Relaxed point defects in HfSn3O8 (Pmmm)

Each is one defect in a periodic cell, named by the atoms that it adds and removes. Nearby atoms may have rearranged, and its site needn't be the most stable one. Unless it was free, the lattice is the bulk crystal's, which may come from another functional.

One interstitial Sn atom (Hf8O64Sn25, charge +4), loosely relaxed in r2SCAN:
97
Lattice="0 6.7641 -6.4076 0 6.7641 6.4076 13.5318 0 0" pbc="T T T"
O 2.062 6.728 -6.348
O 13.493 5.524 -4.863
Sn 3.525 6.63 -4.86
O 6.666 5.332 -4.834
Sn 10.057 6.723 -4.825
O 6.857 7.9 -4.834
O 0.262 8.197 -4.606
Sn 3.397 3.381 -3.203
O 12.256 3.437 -3.203
O 1.353 3.521 -3.206
Sn 6.772 6.621 -3.204
O 8.798 6.631 -3.205
Hf 13.343 6.628 -3.204
O 2.124 6.722 -3.204
O 4.728 6.672 -3.204
O 11.388 6.799 -3.205
Sn 2.03 8.761 -3.204
O 5.577 9.754 -3.205
O 8.123 10.114 -3.206
Sn 10.149 10.112 -3.205
O 12.176 10.14 -3.204
O 0.266 8.199 -1.804
O 10.123 2.02 -1.622
O 3.316 2.103 -1.573
Sn 6.741 3.289 -1.601
Hf 0.049 3.445 -1.605
O 3.453 4.632 -1.553
O 10.176 4.667 -1.603
O 6.669 5.331 -1.576
Sn 10.058 6.723 -1.585
O 6.859 7.898 -1.576
O 3.292 8.718 -1.638
O 10.059 8.792 -1.591
Sn 6.901 9.912 -1.57
Hf 13.377 10.371 -1.555
O 10.27 11.414 -1.578
O 3.473 11.544 -1.604
O 13.493 5.523 -1.546
Sn 3.526 6.63 -1.548
O 2.066 6.728 -0.057
O 11.467 6.859 -0.056
O 5.457 9.995 -0.064
Sn 3.385 10.111 -0.09
O 1.319 10.22 -0.077
O 8.805 13.358 -0.066
Hf 0.001 0.192 0.039
Sn 10.149 3.333 -0.028
O 12.214 3.286 -0.047
O 8.091 3.378 -0.032
Sn 6.761 6.6 0.036
Hf 0.004 6.955 -0.04
O 8.091 10.146 0.03
Sn 10.148 10.097 0.025
O 12.213 10.052 0.044
Sn 6.759 13.366 -0.037
O 11.464 0.093 0.053
O 5.457 3.23 0.06
Sn 3.387 3.351 0.095
O 1.32 3.46 0.078
O 8.807 6.595 0.063
O 4.727 6.801 0.06
O 13.464 5.599 1.53
Sn 3.284 6.87 1.548
O 3.29 1.952 1.637
O 10.062 2.028 1.589
Sn 6.897 3.151 1.568
Hf 13.377 3.606 1.553
O 10.271 4.65 1.575
O 3.484 4.779 1.611
Sn 10.199 6.72 1.589
O 6.819 7.981 1.577
O 0.097 8.16 1.613
O 10.125 8.785 1.62
O 3.319 8.864 1.576
Sn 6.739 10.053 1.599
Hf 0.045 10.209 1.605
O 3.456 11.395 1.554
O 10.179 11.431 1.601
O 6.518 5.283 1.761
O 1.189 3.74 3.203
Sn 4.67 4.698 3.212
O 8.899 6.602 3.202
O 4.691 6.736 3.205
O 2.075 6.784 3.203
Sn 6.921 6.803 3.2
O 11.488 6.786 3.203
Hf 13.526 6.854 3.203
O 5.435 9.984 3.204
O 8.053 10.08 3.202
Sn 10.148 10.123 3.203
O 6.509 5.28 4.639
Sn 10.196 6.719 4.815
O 6.819 7.978 4.827
O 0.101 8.16 4.793
O 13.467 5.6 4.875
Sn 3.276 6.875 4.862
O 4.725 6.8 6.344

One interstitial Sn atom (Hf8O64Sn25, charge +2), loosely relaxed in r2SCAN:
97
Lattice="0 6.7641 -6.4076 0 6.7641 6.4076 13.5318 0 0" pbc="T T T"
O 6.691 5.429 -4.879
O 13.504 5.453 -4.795
Sn 10.139 6.688 -4.825
Sn 3.357 6.856 -4.783
O 13.502 8.082 -4.815
O 6.774 8.078 -4.732
Sn 10.256 10.012 -3.307
O 1.298 3.418 -3.197
Sn 3.363 3.4 -3.183
O 8.067 3.397 -3.198
Sn 10.128 3.37 -3.184
Sn 6.774 6.597 -3.24
O 8.82 6.669 -3.228
O 11.427 6.807 -3.196
Hf 13.5 6.776 -3.203
O 2.059 6.86 -3.165
O 4.714 6.869 -3.177
O 12.222 10.141 -3.188
O 3.325 2.088 -1.601
O 10.095 2.057 -1.601
Sn 6.75 3.369 -1.601
Hf 13.518 3.383 -1.602
O 3.392 4.71 -1.601
O 10.153 4.682 -1.602
O 6.699 5.36 -1.603
O 13.505 5.462 -1.602
Sn 3.37 6.739 -1.602
Sn 10.112 6.731 -1.602
O 6.859 7.826 -1.602
O 13.504 8.091 -1.602
O 10.049 8.822 -1.602
O 3.604 8.919 -1.602
Sn 5.628 9.377 -1.602
Hf 13.52 10.15 -1.602
Sn 7.811 10.815 -1.602
O 9.849 11.377 -1.602
O 3.402 11.485 -1.601
O 4.663 0.08 0.018
Sn 6.711 0.132 0.034
O 1.297 3.415 -0.006
Sn 3.363 3.4 -0.019
O 5.421 3.351 -0.008
O 8.067 3.398 -0.005
Sn 10.128 3.371 -0.019
O 12.194 3.355 -0.019
Sn 6.775 6.596 0.037
O 8.821 6.668 0.024
O 11.428 6.808 -0.007
Hf 13.5 6.776 -0.002
O 2.06 6.86 -0.038
O 4.714 6.87 -0.027
O 12.223 10.139 -0.015
O 1.269 10.161 0
O 11.423 13.435 -0.046
O 2.058 13.502 0.004
O 8.779 13.452 -0.004
Hf 13.511 13.524 -0.001
Sn 10.257 10.011 0.103
Sn 3.234 10.31 0.109
O 5.254 10.134 0.237
O 8.239 10.176 0.262
O 10.194 1.979 1.517
Hf 13.503 3.385 1.549
O 3.312 4.802 1.507
O 6.777 8.078 1.527
O 3.239 2.128 1.583
Sn 6.739 3.372 1.56
O 10.272 4.65 1.578
O 13.504 5.453 1.59
Sn 10.138 6.688 1.622
Sn 3.358 6.855 1.58
O 13.503 8.082 1.612
O 3.235 8.892 1.623
Sn 6.741 10.135 1.644
O 10.274 11.414 1.627
O 6.693 5.43 1.677
O 10.192 8.743 1.687
Hf 13.503 10.149 1.655
O 3.313 11.565 1.698
O 8.237 3.407 2.943
O 5.256 3.377 2.97
Sn 3.234 3.547 3.096
O 1.269 3.397 3.204
O 2.058 6.735 3.2
O 8.779 6.689 3.209
O 11.424 6.67 3.249
O 4.663 6.847 3.186
Hf 13.511 6.759 3.206
Sn 6.711 6.897 3.17
O 5.422 10.111 3.213
O 12.194 10.118 3.223
O 13.529 5.446 4.806
O 6.673 5.664 4.806
Sn 3.364 6.806 4.806
Sn 10.099 6.79 4.805
O 6.773 8.142 4.806
O 13.52 8.071 4.806

One interstitial Sn atom (Hf8O64Sn25, charge +3, atomic moments summing to 0.8 μB), loosely relaxed in r2SCAN:
97
Lattice="0 6.7641 -6.4076 0 6.7641 6.4076 13.5318 0 0" pbc="T T T"
O 6.648 5.398 -4.871
O 13.483 5.479 -4.801
Sn 10.156 6.672 -4.84
Sn 3.385 6.922 -4.793
O 13.484 8.105 -4.813
O 6.733 8.037 -4.73
O 2.046 6.824 -3.251
Sn 10.256 9.999 -3.28
O 1.318 3.436 -3.222
Sn 3.368 3.41 -3.194
O 12.195 3.396 -3.171
Sn 6.851 6.586 -3.243
O 8.859 6.647 -3.24
O 11.432 6.761 -3.199
Hf 13.468 6.795 -3.213
O 5.37 10.091 -3.152
O 12.235 10.157 -3.163
O 4.737 7.078 -3.01
O 10.082 2.034 -1.601
O 3.332 2.122 -1.602
Sn 6.769 3.348 -1.602
Hf 13.53 3.406 -1.602
O 3.408 4.714 -1.602
O 10.111 4.662 -1.602
O 6.714 5.379 -1.602
O 0.045 5.487 -1.602
Sn 3.152 6.682 -1.602
Sn 10.131 6.705 -1.602
O 7.058 7.948 -1.601
O 0.036 8.108 -1.602
Sn 5.284 8.768 -1.601
O 10.113 8.781 -1.602
O 3.283 8.95 -1.602
Hf 0.046 10.176 -1.602
Sn 7.696 10.701 -1.602
O 9.78 11.337 -1.602
O 3.353 11.569 -1.601
O 4.737 7.078 -0.194
O 5.369 10.092 -0.05
O 11.419 13.421 -0.059
O 2.064 0.048 0.028
Hf 13.511 0.018 -0.007
O 4.668 0.115 0.013
Sn 6.712 0.093 0.024
O 5.426 3.347 -0.006
Sn 10.123 3.35 -0.015
O 1.318 3.437 0.019
Sn 3.368 3.41 -0.009
O 8.048 3.375 0.023
O 12.195 3.396 -0.033
Sn 6.851 6.585 0.04
O 8.86 6.647 0.037
O 2.046 6.823 0.047
O 11.432 6.761 -0.005
Hf 13.468 6.795 0.009
O 1.292 10.238 0.043
O 12.235 10.157 -0.041
O 8.767 13.436 0.007
Sn 10.256 10 0.076
Sn 3.275 10.408 0.087
O 8.182 10.05 0.198
O 10.206 1.968 1.533
O 3.47 4.856 1.5
O 6.733 8.037 1.526
O 3.362 2.194 1.638
Sn 6.699 3.329 1.599
Hf 13.489 3.414 1.56
O 10.212 4.623 1.604
O 13.482 5.479 1.597
Sn 10.156 6.672 1.637
Sn 3.385 6.922 1.59
O 13.484 8.105 1.61
O 3.361 8.958 1.566
Sn 6.699 10.093 1.606
Hf 13.488 10.178 1.644
O 10.211 11.387 1.6
O 6.648 5.398 1.669
O 10.205 8.733 1.671
O 3.468 11.62 1.705
O 8.183 3.286 3.005
Sn 3.276 3.643 3.118
O 1.293 3.474 3.161
O 8.767 6.673 3.198
O 2.064 6.812 3.177
Hf 13.511 6.782 3.211
O 4.668 6.878 3.191
Sn 6.711 6.858 3.181
O 5.426 10.11 3.211
O 8.048 10.139 3.18
Sn 10.122 10.113 3.219
O 11.42 6.656 3.264
O 0.044 5.472 4.806
O 6.634 5.58 4.806
Sn 10.073 6.754 4.806
Sn 3.346 6.86 4.806
O 6.779 8.101 4.806
O 13.522 8.099 4.806

O in place of one Hf atom (Hf7O65Sn24, charge -2), loosely relaxed in r2SCAN:
96
Lattice="0 6.7641 -6.4076 0 6.7641 6.4076 13.5318 0 0" pbc="T T T"
O 6.774 5.459 -4.813
O 0.036 5.567 -4.819
Sn 10.132 6.738 -4.815
Sn 3.4 6.802 -4.803
O 6.78 8.087 -4.816
O 13.261 8.162 -4.664
O 1.344 3.446 -3.231
Sn 3.385 3.407 -3.201
O 12.202 3.439 -3.25
O 11.43 6.711 -3.191
O 2.085 6.802 -3.201
O 4.723 6.79 -3.211
Sn 6.766 6.772 -3.211
O 8.811 6.789 -3.223
O 12.211 9.819 -3.218
Hf -0.001 6.733 -3.108
O 1.48 10.223 -2.953
O 9.994 2.026 -1.656
O 10.22 11.422 -1.661
O 3.498 2.077 -1.632
Sn 6.767 3.389 -1.625
O 3.482 4.739 -1.623
O 9.982 4.699 -1.644
O 0.016 5.475 -1.576
O 6.769 5.459 -1.611
Sn 10.115 6.734 -1.608
Sn 3.418 6.793 -1.598
O 0.028 8.077 -1.574
O 6.788 8.085 -1.605
O 3.505 8.842 -1.575
O 10.121 8.811 -1.621
Hf 0.134 10.133 -1.63
Sn 6.767 10.151 -1.6
O 3.528 11.508 -1.563
Hf 0.033 3.379 -1.47
O 12.036 3.379 -0.336
Hf 13.507 0.067 -0.054
O 1.43 3.351 -0.146
O 4.722 0.036 0.011
Sn 6.769 0.006 -0.007
O 2.072 0.06 0.006
Sn 3.376 3.398 0.001
O 5.457 3.386 -0.021
O 8.059 3.388 -0.006
Sn 10.118 3.36 -0.038
O 2.107 6.781 0.003
O 4.731 6.788 0.006
Sn 6.77 6.767 -0.004
O 8.818 6.752 0.003
O 11.438 6.765 -0.019
O 5.487 10.149 0.012
Sn 10.192 10.128 -0.017
O 1.36 10.182 0.022
Sn 3.409 10.166 0.002
O 8.109 10.16 -0.023
O 12.229 10.16 0.007
O 8.821 13.473 -0.022
Hf 0.009 6.706 0.085
O 10.065 2.029 1.572
O 3.461 2.085 1.615
Sn 6.743 3.388 1.581
O 3.487 4.724 1.602
O 10.149 4.667 1.597
O 6.762 5.45 1.594
O 13.501 5.531 1.624
Sn 10.149 6.736 1.591
Sn 3.411 6.777 1.605
O 0.025 8.132 1.62
O 6.796 8.082 1.595
O 3.418 8.848 1.602
O 10.125 8.811 1.587
Hf 0.002 10.186 1.63
Sn 6.796 10.153 1.591
O 10.12 11.449 1.579
O 3.429 11.496 1.597
O 12.862 2.815 1.9
Sn 10.091 3.331 3.156
Sn 3.418 3.413 3.208
O 5.477 3.387 3.203
O 8.056 3.389 3.191
Hf 0.019 6.711 3.162
O 8.817 6.697 3.179
O 2.11 6.766 3.218
O 4.732 6.783 3.197
Sn 6.771 6.766 3.196
O 11.444 6.78 3.196
O 8.081 10.148 3.18
Sn 10.167 10.134 3.195
O 5.47 10.161 3.178
O 6.767 5.453 4.802
Sn 10.128 6.745 4.78
Sn 3.421 6.798 4.811
O 0.012 8.076 4.777
O 6.786 8.081 4.796
O 13.469 5.473 4.852
O 11.429 6.773 6.39

O in place of one Hf atom (Hf7O65Sn24, charge -4), loosely relaxed in r2SCAN:
96
Lattice="0 6.7641 -6.4076 0 6.7641 6.4076 13.5318 0 0" pbc="T T T"
O 8.776 6.764 -6.399
O 0.524 8.064 -5.053
Sn 3.386 6.742 -4.857
O 6.77 5.417 -4.807
Sn 10.226 6.741 -4.835
O 6.751 8.069 -4.808
O 13.502 5.341 -4.608
O 12.661 8.239 -4.522
Hf 0.018 6.787 -3.335
O 4.731 6.749 -3.231
Sn 6.774 6.746 -3.222
O 2.136 6.756 -3.211
O 8.813 6.758 -3.23
O 1.342 10.038 -3.241
Sn 3.376 10.11 -3.226
O 8.067 10.117 -3.218
O 11.396 6.612 -3.149
O 0.024 5.48 -1.651
O 3.458 2.063 -1.623
O 10.078 2.055 -1.619
Hf 0.009 3.353 -1.629
Sn 6.77 3.358 -1.614
O 3.456 4.684 -1.621
O 10.039 4.666 -1.588
O 6.779 5.428 -1.612
Sn 3.409 6.742 -1.629
Sn 10.115 6.728 -1.609
O 6.762 8.059 -1.612
O 13.527 8.087 -1.61
O 3.448 8.807 -1.607
O 10.119 8.805 -1.608
Sn 6.766 10.127 -1.619
Hf -0.001 10.217 -1.605
O 3.437 11.418 -1.647
O 10.012 11.427 -1.613
Sn 10.156 3.344 -0.006
Sn 3.377 3.366 -0.021
O 5.461 3.385 -0.015
O 8.068 3.356 -0.009
O 12.192 3.426 -0.037
O 1.353 3.469 -0.04
O 4.73 6.729 -0.019
Sn 6.766 6.746 -0.01
O 11.422 6.732 -0.008
Hf 0.005 6.756 -0.036
O 2.118 6.755 -0.023
O 8.803 6.76 -0.001
O 1.35 10.118 0.002
Sn 3.378 10.149 -0.016
O 5.462 10.134 -0.021
O 8.066 10.096 -0.012
Sn 10.148 10.139 -0.009
O 12.182 10.156 -0.019
O 2.19 13.469 -0.019
O 4.779 13.496 -0.03
Sn 6.777 13.511 -0.009
O 11.377 13.459 -0.035
O 0.018 5.421 1.547
O 3.476 2.063 1.579
O 10.058 2.063 1.612
Sn 6.763 3.355 1.588
Hf 13.528 3.355 1.586
O 3.428 4.682 1.589
O 10.072 4.681 1.58
O 6.772 5.428 1.592
Sn 3.408 6.748 1.585
Sn 10.139 6.741 1.602
O 6.753 8.059 1.589
O 13.522 8.062 1.553
O 3.468 8.812 1.571
O 10.111 8.806 1.588
Sn 6.763 10.126 1.587
Hf 13.527 10.189 1.589
O 3.479 11.428 1.598
O 10.05 11.423 1.597
O 5.459 3.366 3.188
Sn 10.149 3.376 3.198
O 12.16 3.537 3.239
O 4.723 6.737 3.199
Sn 6.767 6.747 3.199
O 11.421 6.722 3.19
O 2.127 6.797 3.155
O 8.813 6.755 3.2
O 1.371 10.133 3.171
Sn 3.388 10.123 3.185
O 5.467 10.125 3.192
O 8.068 10.114 3.188
Sn 10.147 10.137 3.2
O 12.163 10.135 3.189
Hf 0.007 6.778 3.297
O 0.183 5.351 4.592
O 0.001 8.198 4.601
O 6.787 5.42 4.783
Sn 3.357 6.738 4.808
Sn 10.155 6.74 4.827
O 6.771 8.068 4.784

O in place of one Hf atom (Hf7O65Sn24, charge -1, atomic moments summing to 0.9 μB), loosely relaxed in r2SCAN:
96
Lattice="0 6.7641 -6.4076 0 6.7641 6.4076 13.5318 0 0" pbc="T T T"
O 6.785 5.464 -4.814
O 0.02 5.564 -4.808
Sn 10.124 6.738 -4.817
Sn 3.396 6.799 -4.804
O 6.785 8.091 -4.815
O 13.288 8.206 -4.685
O 12.264 9.841 -3.338
O 1.33 3.437 -3.208
Sn 3.383 3.405 -3.202
O 8.088 3.395 -3.215
O 12.204 3.424 -3.218
O 11.44 6.728 -3.207
O 2.068 6.807 -3.202
O 4.716 6.787 -3.213
Sn 6.765 6.775 -3.21
O 8.82 6.781 -3.213
Hf 13.525 6.693 -3.086
O 1.463 10.182 -2.963
O 10.251 11.428 -1.669
O 10.049 2.044 -1.636
O 3.476 2.079 -1.626
Sn 6.751 3.394 -1.627
O 3.461 4.736 -1.621
O 10.075 4.696 -1.624
O 13.517 5.446 -1.567
O 6.769 5.462 -1.611
Sn 10.127 6.748 -1.61
Sn 3.419 6.794 -1.599
O 6.785 8.091 -1.607
O 13.523 8.066 -1.586
O 3.498 8.843 -1.573
O 10.178 8.828 -1.64
Hf 0.138 10.105 -1.615
Sn 6.755 10.158 -1.597
O 3.503 11.505 -1.567
Hf 0.043 3.349 -1.468
O 12.059 3.334 -0.184
O 1.42 3.348 -0.149
O 2.062 0.046 0.004
O 4.717 0.034 0.012
Sn 6.769 0.01 -0.008
O 11.441 0.012 -0.009
Sn 3.379 3.4 0.001
O 5.45 3.39 -0.02
O 8.044 3.396 -0.007
Sn 10.08 3.367 -0.025
O 2.097 6.782 -0.004
O 4.727 6.786 0.007
Sn 6.769 6.772 -0.005
O 8.824 6.761 -0.009
O 11.439 6.772 -0.014
Sn 10.192 10.135 -0.019
O 1.348 10.183 0.021
Sn 3.412 10.168 0.004
O 5.486 10.156 0.019
O 8.115 10.163 -0.032
O 12.233 10.17 0.016
O 8.828 13.484 -0.027
Hf 0.007 6.706 0.081
O 10.079 2.039 1.581
O 3.44 2.084 1.611
Sn 6.726 3.394 1.585
O 3.46 4.721 1.602
O 10.143 4.673 1.6
O 6.767 5.456 1.594
O 13.495 5.527 1.618
Sn 3.406 6.777 1.603
Sn 10.141 6.751 1.59
O 0.022 8.127 1.613
O 6.803 8.089 1.595
O 3.398 8.85 1.602
O 10.13 8.822 1.586
Sn 6.805 10.159 1.592
Hf 13.526 10.176 1.643
O 3.404 11.494 1.599
O 10.13 11.453 1.581
O 12.983 2.825 1.845
Hf 0.016 6.718 3.146
Sn 10.064 3.347 3.157
Sn 3.408 3.409 3.209
O 5.465 3.391 3.205
O 8.044 3.393 3.193
O 8.821 6.716 3.185
O 2.102 6.769 3.219
O 4.727 6.788 3.194
Sn 6.769 6.771 3.196
O 11.446 6.79 3.192
Sn 10.162 10.138 3.192
O 5.467 10.163 3.172
O 13.463 5.443 4.816
O 6.765 5.458 4.801
Sn 3.424 6.797 4.808
Sn 10.134 6.754 4.779
O 6.785 8.088 4.797
O 13.524 8.06 4.797
Hf 13.515 6.742 6.315

O in place of one Hf atom (Hf7O65Sn24, charge -3, atomic moments summing to 0.9 μB), loosely relaxed in r2SCAN:
96
Lattice="0 6.7641 -6.4076 0 6.7641 6.4076 13.5318 0 0" pbc="T T T"
O 6.764 5.414 -4.808
Sn 3.377 6.727 -4.842
Sn 10.158 6.728 -4.841
O 0.692 8.13 -4.827
O 6.765 8.062 -4.811
O 12.843 8.148 -4.787
O 13.517 5.365 -4.669
Hf 0.001 6.667 -3.273
O 2.127 6.686 -3.187
O 4.723 6.749 -3.226
Sn 6.766 6.741 -3.222
O 8.808 6.747 -3.226
O 11.403 6.688 -3.184
Sn 3.379 10.12 -3.22
O 5.458 10.115 -3.219
O 8.072 10.117 -3.219
Sn 10.152 10.122 -3.218
O 0.001 8.082 -1.653
O 3.425 2.06 -1.617
O 10.1 2.061 -1.616
Hf 0.002 3.344 -1.634
Sn 6.766 3.354 -1.614
O 3.463 4.676 -1.606
O 10.074 4.675 -1.603
O 6.765 5.424 -1.612
O 13.528 5.479 -1.623
Sn 3.406 6.735 -1.614
Sn 10.125 6.735 -1.613
O 6.767 8.054 -1.613
O 3.418 8.803 -1.613
O 10.11 8.804 -1.612
Sn 6.766 10.121 -1.618
Hf -0.001 10.206 -1.622
O 3.439 11.421 -1.633
O 10.09 11.422 -1.629
Sn 3.376 3.355 -0.013
O 5.459 3.36 -0.011
O 8.073 3.362 -0.01
Sn 10.156 3.354 -0.011
O 1.339 3.477 -0.034
O 12.195 3.464 -0.034
O 4.722 6.742 -0.006
Sn 6.766 6.741 -0.01
O 8.809 6.742 -0.005
Hf -0.001 6.843 -0.036
O 2.104 6.752 -0.013
O 11.427 6.754 -0.012
O 1.34 10.125 -0.025
Sn 3.376 10.135 -0.015
O 5.459 10.108 -0.018
O 8.072 10.11 -0.017
Sn 10.155 10.134 -0.014
O 12.191 10.122 -0.027
O 2.165 13.475 -0.001
O 4.764 13.505 -0.016
Sn 6.765 13.505 -0.013
O 8.766 13.503 -0.013
O 11.366 13.484 -0.003
O 13.529 5.488 1.55
O 3.436 2.055 1.594
O 10.095 2.055 1.597
Sn 6.765 3.353 1.589
Hf 0 3.53 1.557
O 3.429 4.681 1.586
O 10.104 4.682 1.586
O 6.765 5.424 1.592
Sn 3.393 6.745 1.6
Sn 10.139 6.746 1.602
O 0 8.088 1.567
O 6.766 8.055 1.59
O 3.425 8.808 1.583
O 10.103 8.808 1.584
Sn 6.765 10.121 1.588
Hf -0.001 10.197 1.574
O 3.473 11.418 1.596
O 10.067 11.418 1.597
O 1.339 3.356 3.147
O 12.189 3.371 3.153
O 4.714 6.744 3.207
Sn 6.765 6.743 3.2
O 8.816 6.743 3.207
O 2.108 6.758 3.181
O 11.422 6.761 3.185
Sn 3.383 10.126 3.193
O 5.462 10.112 3.192
O 8.071 10.116 3.191
Sn 10.15 10.126 3.195
O 12.176 10.145 3.181
O 1.357 10.156 3.178
Hf -0.001 6.822 3.327
O 0.005 5.344 4.57
O 0.013 8.19 4.68
O 6.765 5.414 4.784
Sn 3.354 6.739 4.826
Sn 10.171 6.74 4.828
O 6.767 8.064 4.786

O in place of one Hf atom (Hf7O65Sn24, charge +1, atomic moments summing to 2.5 μB), loosely relaxed in r2SCAN:
96
Lattice="0 6.7641 -6.4076 0 6.7641 6.4076 13.5318 0 0" pbc="T T T"
O 4.726 6.753 -6.392
Sn 6.766 6.765 -6.399
O 8.806 6.778 -6.392
O 6.773 5.451 -4.789
Sn 3.46 6.759 -4.751
Sn 10.074 6.77 -4.752
O 6.758 8.078 -4.789
O 0.038 5.347 -4.733
O 13.497 8.178 -4.731
Hf 0.001 6.761 -3.428
O 5.444 3.383 -3.196
O 2.097 6.776 -3.203
O 4.726 6.753 -3.166
Sn 6.766 6.765 -3.185
O 8.806 6.777 -3.167
O 11.436 6.751 -3.203
O 8.088 10.147 -3.196
O 0.009 5.441 -1.662
O 13.524 8.09 -1.666
O 3.401 2.039 -1.578
O 10.148 2.048 -1.58
Sn 6.765 3.381 -1.594
Hf 0.002 3.485 -1.573
O 3.364 4.685 -1.605
O 10.149 4.691 -1.604
O 6.774 5.445 -1.591
Sn 3.389 6.762 -1.596
Sn 10.143 6.767 -1.597
O 6.758 8.084 -1.592
O 3.382 8.839 -1.605
O 10.169 8.844 -1.606
Hf 13.53 10.045 -1.572
Sn 6.766 10.149 -1.594
O 3.383 11.481 -1.579
O 10.131 11.489 -1.577
Hf 0 6.768 -0.129
O 2.149 0.025 0.023
O 1.326 3.374 -0.01
Sn 3.391 3.385 0.004
O 5.452 3.38 0.008
O 8.08 3.366 0.008
Sn 10.141 3.39 0.005
O 12.204 3.395 -0.014
O 2.07 6.769 -0.013
O 4.701 6.754 -0.004
Sn 6.766 6.765 0.003
O 8.83 6.776 -0.005
O 11.462 6.764 -0.013
O 1.327 10.129 -0.013
Sn 3.391 10.139 0.005
O 8.08 10.148 0.008
Sn 10.141 10.144 0.004
O 5.452 10.162 0.008
O 12.206 10.15 -0.009
O 11.382 13.499 0.023
O 0.004 5.46 1.492
O 13.529 8.062 1.504
O 3.366 2.061 1.606
O 10.182 2.069 1.609
Hf 13.529 3.333 1.602
Sn 6.766 3.384 1.611
O 3.381 4.699 1.603
O 10.139 4.705 1.602
O 6.774 5.449 1.602
Sn 3.391 6.761 1.584
Sn 10.142 6.768 1.584
O 6.759 8.081 1.602
O 3.392 8.824 1.604
O 10.152 8.83 1.604
Sn 6.766 10.146 1.611
Hf 0.003 10.191 1.604
O 3.352 11.46 1.608
O 10.163 11.467 1.605
Hf 0.001 6.753 2.95
Sn 3.375 3.394 3.211
O 5.445 3.394 3.211
Sn 10.158 3.402 3.212
O 1.309 3.519 3.249
O 2.063 6.764 3.207
O 4.713 6.754 3.172
Sn 6.766 6.765 3.195
O 8.819 6.774 3.173
O 11.469 6.759 3.207
O 12.222 10.017 3.25
Sn 3.374 10.128 3.212
O 8.087 10.135 3.211
Sn 10.157 10.135 3.211
O 12.223 3.543 3.252
O 1.31 9.991 3.253
O 6.772 5.456 4.802
Sn 3.468 6.759 4.773
Sn 10.066 6.77 4.774
O 6.759 8.074 4.801
O 0.018 5.651 4.865
O 13.512 7.882 4.857
O -0.001 6.772 5.694

O in place of one Sn atom (Hf8O65Sn23, charge -2), loosely relaxed in r2SCAN:
96
Lattice="0 6.7641 -6.4076 0 6.7641 6.4076 13.5318 0 0" pbc="T T T"
Sn 6.816 6.807 -6.358
O 8.841 6.751 -6.395
O 3.998 7.327 -5.156
O 13.495 5.418 -4.812
O 6.756 5.474 -4.806
Sn 10.161 6.75 -4.785
O 6.832 8.109 -4.776
O 13.493 8.057 -4.821
O 5.483 3.375 -3.184
O 8.09 3.385 -3.205
Hf 0.087 6.741 -3.214
O 8.822 6.745 -3.203
Sn 6.763 6.776 -3.16
O 11.438 6.755 -3.183
O 1.344 10.08 -3.214
Sn 3.41 10.103 -3.164
O 5.468 10.132 -3.188
Sn 10.144 10.133 -3.199
O 12.202 10.111 -3.229
O 1.972 6.819 -2.995
O 4.841 6.792 -2.957
O 3.38 2.082 -1.69
Sn 3.408 6.761 -1.651
O 10.123 2.054 -1.602
Sn 6.786 3.402 -1.595
Hf 13.515 3.352 -1.619
O 3.376 4.685 -1.621
O 10.138 4.678 -1.591
O 6.894 5.439 -1.552
O 13.45 5.409 -1.586
Sn 10.132 6.748 -1.596
O 13.428 8.063 -1.575
O 10.12 8.824 -1.595
O 3.398 8.858 -1.553
Hf 13.511 10.11 -1.606
Sn 6.774 10.155 -1.572
O 10.146 11.448 -1.602
O 3.449 11.471 -1.606
O 6.9 8.111 -1.544
Sn 3.393 3.38 -0.091
O 4.689 0.392 -0.003
O 1.323 3.335 -0.015
O 12.199 3.349 0.007
O 5.472 3.409 -0.009
O 8.089 3.356 0.019
Sn 10.148 3.368 0.006
Hf 0.001 6.735 -0.016
O 2.07 6.697 0.008
O 4.713 6.699 0.029
O 11.431 6.742 0.018
Sn 6.758 6.772 0.013
O 8.822 6.751 0.02
O 1.29 10.125 -0.029
O 5.476 10.113 0.008
Sn 10.145 10.137 0.006
O 12.191 10.128 0
Sn 3.381 10.179 0.033
O 8.092 10.199 0.026
Hf 0.045 13.493 -0.006
O 11.429 13.518 -0.003
O 3.569 2.004 1.459
O 10.12 2.056 1.61
Hf 0.005 3.337 1.589
Sn 6.767 3.396 1.612
O 3.381 4.59 1.601
O 10.13 4.68 1.608
O 13.496 5.412 1.593
O 6.769 5.455 1.629
Sn 3.388 6.719 1.586
Sn 10.11 6.748 1.606
O 6.776 8.084 1.624
O 13.502 8.055 1.591
O 3.375 8.763 1.595
O 10.117 8.818 1.607
Hf 0.009 10.134 1.592
Sn 6.755 10.17 1.614
O 3.41 11.409 1.577
O 10.147 11.449 1.606
O 2.038 6.694 3.141
Sn 3.389 10.196 3.14
O 8.077 3.435 3.227
O 4.687 6.73 3.217
O 8.804 6.739 3.228
O 11.417 6.749 3.188
Hf 13.502 6.738 3.194
Sn 6.743 6.773 3.228
O 1.29 10.121 3.204
Sn 10.145 10.139 3.205
O 12.189 10.124 3.186
O 13.424 5.403 4.757
Sn 3.308 6.772 4.778
Sn 10.143 6.751 4.813
O 6.786 8.089 4.825
O 13.426 8.062 4.764
O 6.685 5.48 4.866
O 1.933 6.749 6.15
